Relaxed surfaces of CdIn2GeN4 (I-42m)

Miller indices refer to the conventional cell with roughly a = 5.0 Å, c = 9.4 Å. A slab's termination, or an adsorbate's site, needn't be the most stable one. Unless it was free, the lattice is the bulk crystal's, which may come from another functional.

A (110) slab (3 Cd, 3 Ge, 6 In and 12 N atoms), relaxed in r2SCAN+rVV10 with the first 8 atoms held:
24
Lattice="5.7986 0 0 -1.5593 5.585 0 0 0 23.3828" pbc="T T F"
Ge 0 0 10.696
N 1.783 0.548 10.696
Cd 2.12 2.793 10.696
N 4.191 3.72 10.696
N 4.931 0.658 12.211
In 2.899 0 12.449
In -0.78 2.793 12.449
N 1.252 3.451 12.687
N 2.042 0.923 7.169
N 3.9 3.37 7.169
Cd -1.389 5.456 7.258
Ge 2.304 2.652 7.475
N 1.2 3.491 8.669
In 2.923 0.01 8.912
In 5.016 2.767 8.912
N 4.934 0.656 9.177
N 2.058 0.927 14.226
Ge 2.116 2.795 14.224
N 3.9 3.354 14.226
Cd -1.542 5.572 14.25
N 1.247 3.455 15.731
In -0.651 2.603 15.822
In 1.557 5.512 15.822
N 4.978 0.623 16.305

A (102) slab (7 Cd, 7 Ge, 14 In and 28 N atoms), relaxed in r2SCAN+rVV10:
56
Lattice="4.9581 0 0 0 13.5521 0 0 0 24.8445" pbc="T T F"
N 3.851 6.69 7.109
N 3.495 10.195 7.221
N 3.919 3.138 7.433
Cd 2.673 4.928 7.413
N 3.505 13.222 7.43
In 2.675 8.309 7.493
In 2.632 1.557 7.577
Ge 2.664 11.669 7.687
N 1.326 11.674 8.932
N 1.045 1.614 8.972
Ge 4.924 3.158 8.973
N 1.066 4.659 9.034
In 4.922 6.509 8.953
Cd 4.948 9.877 8.991
In 4.953 13.332 9.035
N 1.359 8.138 9.207
N 3.874 3.115 10.552
In 2.447 4.734 10.699
N 3.537 6.583 10.664
Ge 2.446 8.089 10.742
Cd 2.46 1.364 10.759
N 3.517 9.629 10.783
In 2.444 11.478 10.807
N 3.844 13.107 10.888
N 1.389 8.068 12.28
In 4.915 2.941 12.42
Cd 4.926 6.296 12.422
In 4.915 9.652 12.425
N 1.012 11.54 12.384
Ge 4.909 13.073 12.422
N 1.012 1.053 12.461
N 1.389 4.525 12.565
In 2.444 1.115 14.037
N 3.844 13.038 13.957
N 3.517 2.964 14.061
Ge 2.446 4.504 14.102
In 2.447 7.859 14.145
Cd 2.46 11.229 14.085
N 3.537 6.01 14.181
N 3.874 9.478 14.292
N 1.359 4.455 15.637
N 1.066 7.934 15.81
In 4.953 12.813 15.809
N 1.326 0.919 15.912
Cd 4.948 2.716 15.854
In 4.922 6.084 15.892
Ge 4.924 9.435 15.872
N 1.045 10.979 15.872
Ge 2.664 0.924 17.157
In 2.632 11.036 17.267
In 2.675 4.284 17.351
Cd 2.673 7.665 17.432
N 3.919 9.455 17.411
N 3.505 12.923 17.415
N 3.495 2.398 17.624
N 3.851 5.903 17.736

A (103) slab (8 Cd, 8 Ge, 16 In and 32 N atoms), relaxed in r2SCAN+rVV10 with the first 26 atoms held:
64
Lattice="9.0988 0 0 2.7017 9.541 0 0 0 24.8431" pbc="T T F"
In 2.841 4.348 10.46
In 4.192 9.119 10.46
N 3.953 2.57 10.931
N 5.304 7.341 10.931
Cd 6.04 3.443 11.114
Cd 7.391 8.213 11.114
N 7.36 1.606 11.296
N 8.711 6.376 11.296
In 9.239 2.537 11.768
In 10.589 7.307 11.768
N 1.618 1.005 12.062
N 2.969 5.776 12.062
Ge 3.338 1.631 12.422
Ge 4.689 6.402 12.422
N 4.475 0.196 12.781
N 5.826 4.967 12.781
In 6.537 0.725 13.075
In 7.888 5.496 13.075
N 8.999 3.718 13.547
N 10.35 8.488 13.547
Cd 1.987 4.59 13.729
Cd 3.338 9.361 13.729
N 3.307 2.753 13.912
N 4.658 7.524 13.912
In 5.186 3.684 14.383
In 6.537 8.455 14.383
N 2.239 4.356 5.863
N 1.68 3.644 6.477
Ge 4.679 8.576 7.534
N 6.075 7.444 7.683
In 6.463 2.942 8.13
In 8.085 7.738 8.13
N 7.899 1.426 8.27
N 9.432 6.174 8.294
N 2.305 0.553 8.614
Cd 0.772 2.17 8.56
Cd 2.368 6.9 8.59
In 4.212 1.441 9.06
In 5.275 6.022 9.147
N 6.97 4.656 9.381
N 8.345 9.393 9.442
Ge 8.744 5.26 9.749
Ge 7.393 0.48 9.754
N 9.889 3.81 10.113
N 11.238 8.589 10.146
N 6.647 2.165 14.733
N 8.02 6.952 14.678
Ge 8.361 2.86 15.11
Ge 9.748 7.555 15.079
N 0.433 1.403 15.415
N 1.748 6.087 15.408
In 3.738 6.698 15.712
In 2.523 2.021 15.854
N 3.623 0.15 16.214
Cd 5.747 0.777 16.233
N 4.458 4.674 16.197
Cd 7.304 5.867 16.542
N 8.319 3.991 16.568
N 9.733 8.614 16.596
In 11.615 9.462 16.786
In 1.301 4.491 16.919
N 3.797 3.993 16.995
N 4.031 8.109 17.306
Ge 5.827 8.233 17.257

A (110) slab (5 Cd, 5 Ge, 10 In and 20 N atoms), relaxed in r2SCAN+rVV10 with the first 16 atoms held:
40
Lattice="5.7986 0 0 -1.5593 5.585 0 0 0 30.3946" pbc="T T F"
N 4.931 0.658 12.211
In 2.899 0 12.449
In -0.78 2.793 12.449
N 1.252 3.451 12.687
Cd 0 0 14.202
N 2.071 0.928 14.202
Ge 2.12 2.793 14.202
N 3.903 3.341 14.202
N 1.252 3.451 15.717
In 2.899 0 15.955
In -0.78 2.793 15.955
N 4.931 0.658 16.193
Ge 0 0 17.708
N 1.783 0.548 17.708
Cd 2.12 2.793 17.708
N 4.191 3.72 17.708
N 2.052 0.915 7.167
N 3.909 3.363 7.167
Cd -1.381 5.449 7.261
Ge 2.316 2.643 7.482
N 1.217 3.477 8.684
In -0.768 2.76 8.908
In 1.374 5.583 8.908
N 4.941 0.651 9.18
N 1.793 0.544 10.684
Cd 2.136 2.78 10.728
N 4.197 3.712 10.684
Ge -1.554 5.581 10.698
N 4.938 0.653 19.233
In -0.774 2.79 19.453
In 1.344 5.58 19.453
N 1.264 3.442 19.69
N 2.066 0.921 21.232
Ge 2.124 2.79 21.229
N 3.908 3.347 21.232
Cd -1.531 5.564 21.264
N 1.256 3.448 22.737
In -0.643 2.597 22.828
In 1.565 5.506 22.828
N 4.984 0.618 23.314

A (103) slab (12 Cd, 12 Ge, 24 In and 48 N atoms), relaxed in r2SCAN+rVV10 with the first 38 atoms held:
96
Lattice="9.0988 0 0 2.7017 9.541 0 0 0 30.0746" pbc="T T F"
N 1.618 1.005 12.062
N 2.969 5.776 12.062
Ge 3.338 1.631 12.422
Ge 4.689 6.402 12.422
N 4.475 0.196 12.781
N 5.826 4.967 12.781
In 6.537 0.725 13.075
In 7.888 5.496 13.075
N 8.999 3.718 13.547
N 10.35 8.488 13.547
Cd 1.987 4.59 13.729
Cd 3.338 9.361 13.729
N 3.307 2.753 13.912
N 4.658 7.524 13.912
In 5.186 3.684 14.383
In 6.537 8.455 14.383
N 6.664 2.153 14.677
N 8.015 6.923 14.677
Ge 8.385 2.779 15.037
Ge 9.735 7.549 15.037
N 0.422 1.344 15.397
N 1.773 6.114 15.397
In 2.484 1.873 15.691
In 3.835 6.644 15.691
N 3.596 0.095 16.163
N 4.947 4.866 16.163
Cd 5.683 0.967 16.345
Cd 7.034 5.738 16.345
N 8.354 3.901 16.527
N 9.704 8.671 16.527
In 8.881 0.062 16.999
In 10.232 4.832 16.999
N 2.612 3.3 17.293
N 3.963 8.071 17.293
Ge 4.332 3.926 17.653
Ge 5.683 8.697 17.653
N 5.468 2.491 18.013
N 6.819 7.262 18.013
N 2.288 4.398 5.994
N 1.712 3.613 6.491
Ge 4.661 8.521 7.607
N 6.059 7.389 7.686
In 6.473 2.896 8.143
In 8.063 7.725 8.152
N 7.913 1.379 8.271
N 9.437 6.178 8.27
Cd 2.328 7.03 8.513
N 2.306 0.509 8.637
Cd 0.781 2.141 8.583
In 4.215 1.415 9.078
In 5.304 5.963 9.165
N 7.005 4.609 9.375
N 8.345 9.363 9.478
Ge 8.775 5.228 9.719
Ge 7.397 0.461 9.769
N 9.955 3.812 10.09
N 11.25 8.584 10.176
In 2.935 4.433 10.354
In 4.212 9.099 10.52
N 3.936 2.577 10.909
N 5.317 7.312 10.925
Cd 6.048 3.425 11.158
Cd 7.377 8.171 11.162
N 7.375 1.589 11.299
N 8.711 6.317 11.273
In 9.256 2.56 11.747
In 10.571 7.29 11.764
In 7.558 2.999 18.307
In 8.896 7.793 18.33
N 8.677 1.231 18.786
N 9.954 5.988 18.778
Cd 2.961 6.849 18.942
Cd 1.645 2.167 18.965
N 2.942 0.263 19.166
N 4.284 5.012 19.156
In 6.189 5.884 19.503
In 4.819 1.215 19.561
N 9.02 9.262 19.901
N 7.646 4.414 19.969
Ge 8.054 0.294 20.311
Ge 9.343 5.146 20.355
N 2.742 8.348 20.633
N 1.426 3.7 20.676
In 4.732 8.959 20.935
In 3.521 4.3 21.118
N 4.611 2.419 21.43
N 5.514 6.915 21.365
Cd 6.735 3.032 21.473
N 8.037 1.343 21.833
N 9.29 6.291 21.793
Cd 8.285 8.169 21.761
In 0.818 2.192 22.023
N 4.898 6.265 22.195
In 2.275 6.765 22.163
N 2.326 0.826 22.53
Ge 4.121 0.954 22.461

A (102) slab (10 Cd, 10 Ge, 20 In and 40 N atoms), relaxed in r2SCAN+rVV10 with the first 32 atoms held:
80
Lattice="4.9581 0 0 0 13.5521 0 0 0 29.9138" pbc="T T F"
N 1.408 8.069 12.259
In 0 2.908 12.422
Cd 0 6.296 12.422
In 0 9.685 12.422
N 1.071 11.547 12.356
Ge 0 13.073 12.422
N 1.071 1.046 12.489
N 1.408 4.524 12.585
N 3.887 13.031 13.949
N 3.55 2.957 14.045
In 2.479 1.095 14.112
Ge 2.479 4.483 14.112
In 2.479 7.871 14.112
Cd 2.479 11.259 14.112
N 3.55 6.009 14.179
N 3.887 9.486 14.275
N 1.408 4.441 15.639
N 1.071 7.919 15.735
Cd 0 2.669 15.802
In 0 6.057 15.802
Ge 0 9.445 15.802
In 0 12.833 15.802
N 1.071 10.971 15.868
N 1.408 0.896 15.965
N 3.887 9.403 17.329
N 3.55 12.881 17.425
Ge 2.479 0.855 17.492
In 2.479 4.243 17.492
Cd 2.479 7.631 17.492
In 2.479 11.019 17.492
N 3.55 2.381 17.558
N 3.887 5.858 17.654
N 3.891 6.684 7.114
N 3.54 10.194 7.207
N 3.96 3.138 7.445
Cd 2.711 4.925 7.428
N 3.551 13.226 7.427
In 2.718 8.309 7.485
In 2.673 1.558 7.592
Ge 2.711 11.67 7.675
N 1.372 11.673 8.918
N 1.089 1.617 8.989
Ge 0.004 3.158 8.986
N 1.104 4.659 9.049
In 0 6.509 8.96
Cd 0.032 9.878 8.98
In 0.043 13.332 9.032
N 1.399 8.139 9.196
N 3.912 3.114 10.563
In 2.479 4.728 10.719
N 3.567 6.58 10.669
Ge 2.481 8.092 10.733
Cd 2.503 1.357 10.782
N 3.56 9.627 10.779
In 2.5 11.482 10.79
N 3.896 13.111 10.885
N 1.417 0.816 19.029
In 0.021 2.445 19.124
N 1.081 4.3 19.134
Cd 0.024 12.57 19.132
Ge 0.002 5.835 19.18
N 1.088 7.347 19.244
In 0 9.199 19.195
N 1.433 10.813 19.35
N 3.878 5.788 20.718
In 2.522 0.595 20.882
Cd 2.511 4.049 20.934
N 3.583 9.268 20.865
Ge 2.483 10.77 20.928
N 3.568 12.311 20.925
N 3.851 2.254 20.995
In 2.479 7.419 20.954
Ge 0.232 2.257 22.239
In 0.194 12.369 22.322
In 0.239 5.618 22.429
N 1.072 0.702 22.486
Cd 0.232 9.003 22.486
N 1.481 10.789 22.469
N 1.061 3.733 22.707
N 1.412 7.243 22.8

A (100) slab (5 Cd, 5 Ge, 10 In and 20 N atoms), relaxed in r2SCAN+rVV10 with the first 16 atoms held:
40
Lattice="4.9581 0 0 0 9.2375 0 0 0 25.704" pbc="T T F"
N 1.408 1.089 10.74
N 3.55 8.149 10.74
N 3.887 3.53 11.077
N 1.071 5.708 11.077
Cd 0 0 12.148
In 2.479 2.309 12.148
Ge 0 4.619 12.148
In 2.479 6.928 12.148
N 1.071 3.53 13.219
N 3.887 5.708 13.219
N 3.55 1.089 13.556
N 1.408 8.149 13.556
Ge 2.479 0 14.627
In 0 2.309 14.627
Cd 2.479 4.619 14.627
In 0 6.928 14.627
Cd 0 0 7.118
In 2.024 1.926 7.111
In 2.934 7.312 7.111
Ge 0 4.619 7.172
N 1.06 3.546 8.263
N 3.898 5.692 8.263
N 3.512 1.117 8.565
N 1.446 8.12 8.565
Ge 2.479 0 9.674
In 4.926 2.31 9.671
Cd 2.479 4.619 9.652
In 0.032 6.927 9.671
N 1.463 1.099 15.749
N 3.495 8.139 15.749
N 3.885 3.563 15.993
N 1.073 5.675 15.993
Cd 0 0 16.952
In 2.342 2.661 17.076
In 2.616 6.577 17.076
Ge 0 4.619 17.248
N 0.787 3.264 18.198
N 4.171 5.973 18.198
N 3.02 0.088 19.338
N 1.938 9.15 19.338

A (112) slab (4 Cd, 4 Ge, 8 In and 16 N atoms), relaxed in r2SCAN+rVV10 with the first 12 atoms held:
32
Lattice="5.7986 0 0 0 7.0117 0 0 0 25.2808" pbc="T T F"
Cd 1.559 0 11.847
In 4.459 1.753 11.847
Ge 1.559 3.506 11.847
In 4.459 5.259 11.847
N 5.575 3.506 12.396
N 2.427 1.991 12.506
N 2.427 5.021 12.506
N 5.287 0 12.775
Ge 5.238 0 14.64
In 2.339 1.753 14.64
Cd 5.238 3.506 14.64
In 2.339 5.259 14.64
N 5.505 0 7.766
In 0.83 1.576 8.913
In 0.83 5.436 8.913
Ge 4.071 0 9.027
Cd 3.684 3.506 9.329
N 2.231 0 9.451
N 4.649 1.615 9.789
N 1.536 3.506 9.814
N 4.649 5.397 9.789
N 3.453 0 15.144
N 0.32 1.492 15.329
N 0.32 5.52 15.329
N 3.16 3.506 15.508
In 0.006 1.946 17.407
Ge 3.034 3.506 17.421
In 0.006 5.066 17.407
Cd 3.251 0 17.519
N 1.265 3.506 17.922
N 3.833 1.964 18.051
N 3.833 5.047 18.051

A (101) slab (6 Cd, 6 Ge, 12 In and 24 N atoms), relaxed in r2SCAN+rVV10:
48
Lattice="4.9581 0 0 0 10.484 0 0 0 27.4857" pbc="T T F"
Cd 0.159 0.673 7.677
N 4.369 2.983 7.773
N 1.261 9.249 7.912
In 0.165 7.504 8.38
In 2.613 2.319 8.612
N 0.955 5.584 8.779
N 3.458 0.421 9.165
Ge 0.038 4.031 9.219
Ge 2.391 9.427 9.381
N 3.433 7.878 9.652
N 1.123 2.697 10.019
In 2.448 6.05 10.244
In 4.954 0.931 10.663
N 3.828 4.463 10.668
N 1.349 9.776 10.927
Cd 4.887 8.115 11.478
Cd 2.489 2.973 11.779
N 1.382 6.471 12.11
N 3.851 1.318 12.447
In 4.928 4.895 12.504
In 2.44 10.194 12.715
N 3.522 8.408 13.23
N 1.01 3.246 13.458
Ge 2.44 6.924 13.58
Ge 4.919 1.768 13.906
N 3.489 5.446 14.028
N 1.043 0.284 14.256
In 4.919 8.981 14.771
In 2.449 3.797 14.981
N 1.372 7.373 15.039
N 3.861 2.221 15.375
Cd 0.01 5.719 15.706
Cd 2.408 0.577 16.008
N 3.828 9.4 16.558
N 1.349 4.229 16.818
In 2.475 7.76 16.823
In 4.927 2.641 17.241
N 3.602 5.995 17.467
N 0.954 0.814 17.833
Ge 4.87 9.748 18.105
Ge 2.517 4.661 18.266
N 0.979 8.27 18.321
N 3.434 3.108 18.707
In 0.134 6.373 18.874
In 2.644 1.188 19.106
N 3.74 9.927 19.573
N 1.89 5.709 19.713
Cd 2.638 8.018 19.809

A (213) slab (6 Cd, 6 Ge, 12 In and 24 N atoms), relaxed in r2SCAN+rVV10 with the first 18 atoms held:
48
Lattice="5.7986 0 0 2.1197 10.882 0 0 0 24.8515" pbc="T T F"
N 4.546 0.579 10.464
In 6.578 4.366 10.789
N 1.608 2.434 11.235
Ge 3.679 6.06 11.239
N 4.546 4.427 11.486
In 6.578 7.755 11.688
N 1.896 5.92 11.768
Cd 3.679 9.449 12.138
N 4.546 7.355 12.264
In 4.459 0.261 12.588
Ge 1.559 1.955 13.038
N 7.406 9.211 13.035
N 2.427 0.322 13.285
In 4.459 3.649 13.488
N 5.575 1.815 13.568
Cd 1.559 5.344 13.938
N 2.427 3.25 14.063
In 4.459 7.038 14.387
In 3.04 1.469 7.446
N 5.92 10.481 7.568
In 2.947 5.21 7.832
N 0.992 1.816 7.888
N 4.048 3.305 7.996
Ge 5.855 3.31 7.976
N 6.7 4.799 8.578
Cd 5.77 6.799 8.621
In 2.914 8.491 9.105
Ge 5.831 10.175 9.34
N 3.704 6.54 9.401
N 6.674 8.512 9.641
In 0.77 0.943 9.887
N 4.039 10.024 9.957
Cd 3.67 2.672 10.405
N 5.3 5.143 14.787
Ge 7.398 8.798 14.866
N 2.432 7.124 15.112
N 5.56 8.67 15.288
In 4.391 10.493 15.355
N 2.411 10.019 15.912
Cd 5.308 1.17 16.001
In 2.384 2.871 16.297
N 3.222 0.998 16.558
Ge 5.249 4.628 16.645
N 6.125 3.038 16.706
In 2.23 6.046 16.98
N 3.503 4.475 17.127
Cd 5.47 7.818 17.232
N 6.093 5.903 17.749

A (114) slab (6 Cd, 6 Ge, 12 In and 24 N atoms), relaxed in r2SCAN+rVV10 with the first 16 atoms held:
48
Lattice="7.0117 0 0 3.5059 8.3963 0 0 0 25.228" pbc="T T F"
N 1.991 0.212 11.047
N 5.021 0.212 11.047
In 1.753 2.347 11.102
In 5.259 2.347 11.102
N 3.506 3.217 11.99
Ge 3.506 5.081 12.066
Cd 7.012 5.081 12.066
N 7.012 2.82 12.252
N 5.021 5.68 12.976
N 9.003 5.68 12.976
In 5.259 7.816 13.031
In 8.765 7.816 13.031
N 7.012 0.29 13.919
Cd 3.506 2.154 13.995
Ge 7.012 2.154 13.995
N 7.012 8.288 14.181
In 5.296 8.391 6.747
In 8.727 8.391 6.747
N 2.91 6.329 7.417
N 4.101 6.329 7.417
N 7.012 0.706 8.023
N 3.506 0.088 8.282
Cd 3.506 2.283 8.274
Ge 7.012 2.402 8.479
N 1.567 3.189 8.983
N 5.445 3.189 8.983
In 5.245 5.32 9.198
In 8.778 5.32 9.198
N 7.012 6.128 10.019
Cd 3.506 8.047 10.144
Ge 7.012 8.015 10.096
N 3.506 5.764 10.325
N 1.524 2.751 14.869
N 5.487 2.751 14.869
In 5.264 4.868 14.959
In 8.76 4.868 14.959
N 7.012 5.805 15.849
N 3.506 5.436 16.04
Ge 7.012 7.698 15.98
Cd 3.506 7.688 16.114
N 5.479 8.24 16.776
N 8.545 8.24 16.776
In 1.725 1.906 17.014
In 5.286 1.906 17.014
N 3.506 2.928 17.56
Cd 7.012 4.598 17.621
Ge 3.506 4.695 17.759
N 7.012 2.579 18.037
